Relaxed crystal structures

CuV2O6 (Pbcn), relaxed in r2SCAN:
{"group": "Pbcn", "cell": {"a": 13.409, "b": 5.452, "c": 4.855}, "sites": [["Cu", "4c", 0, 0.1702, 0.25], ["V", "8d", 0.1621, 0.3156, 0.7861], ["O", "8d", 0.0866, 0.1078, 0.6495], ["O", "8d", 0.0948, 0.398, 0.0904], ["O", "8d", 0.2437, 0.3608, 0.4455]]}

CeTe2O6 (Pbcn), relaxed in r2SCAN:
{"group": "Pbcn", "cell": {"a": 17.802, "b": 5.549, "c": 5.525}, "sites": [["Ce", "4c", 0, 0.2256, 0.25], ["Te", "8d", 0.1523, 0.3025, 0.6458], ["O", "8d", 0.0747, 0.0535, 0.5328], ["O", "8d", 0.0742, 0.4831, 1.0416], ["O", "8d", 0.1994, 0.3605, 0.3466]]}

PbV2O6 (Pbcn), relaxed in r2SCAN:
{"group": "Pbcn", "cell": {"a": 14.682, "b": 6.111, "c": 5.016}, "sites": [["Pb", "4c", 0, 0.2475, 0.25], ["V", "8d", 0.1699, 0.3131, 0.7228], ["O", "8d", 0.0958, 0.123, 0.6478], ["O", "8d", 0.1108, 0.455, 0.9886], ["O", "8d", 0.2501, 0.3211, 0.4188]]}

BaV2O6 (Pbcn), relaxed in r2SCAN:
{"group": "Pbcn", "cell": {"a": 13.289, "b": 7.203, "c": 5.613}, "sites": [["Ba", "4c", 0, 0.2296, 0.25], ["V", "8d", 0.1801, 0.2712, 0.7614], ["O", "8d", 0.0991, 0.119, 0.6524], ["O", "8d", 0.1171, 0.4635, 0.8037], ["O", "8d", 0.2819, 0.3013, 0.5549]]}

NiV2O6 (Pbcn), relaxed in HSEsol:
{"group": "Pbcn", "cell": {"a": 9.117, "b": 8.808, "c": 5.631}, "sites": [["Ni", "4c", 0, 0.0856, 0.75], ["V", "8d", 0.2953, 0.0937, 0.1018], ["O", "8d", 0.1134, 0.0826, 0.0769], ["O", "8d", 0.3537, 0.2676, 0.117], ["O", "8d", 0.3617, 0.996, 0.3467]]}

CuV2O6 (Pbcn), relaxed in r2SCAN:
{"group": "Pbcn", "cell": {"a": 9.188, "b": 8.592, "c": 5.933}, "sites": [["Cu", "4c", 0, 0.0775, 0.75], ["V", "8d", 0.3032, 0.0912, 0.1345], ["O", "8d", 0.1216, 0.0866, 0.1265], ["O", "8d", 0.359, 0.2745, 0.1443], ["O", "8d", 0.3646, 0.9975, 0.379]]}
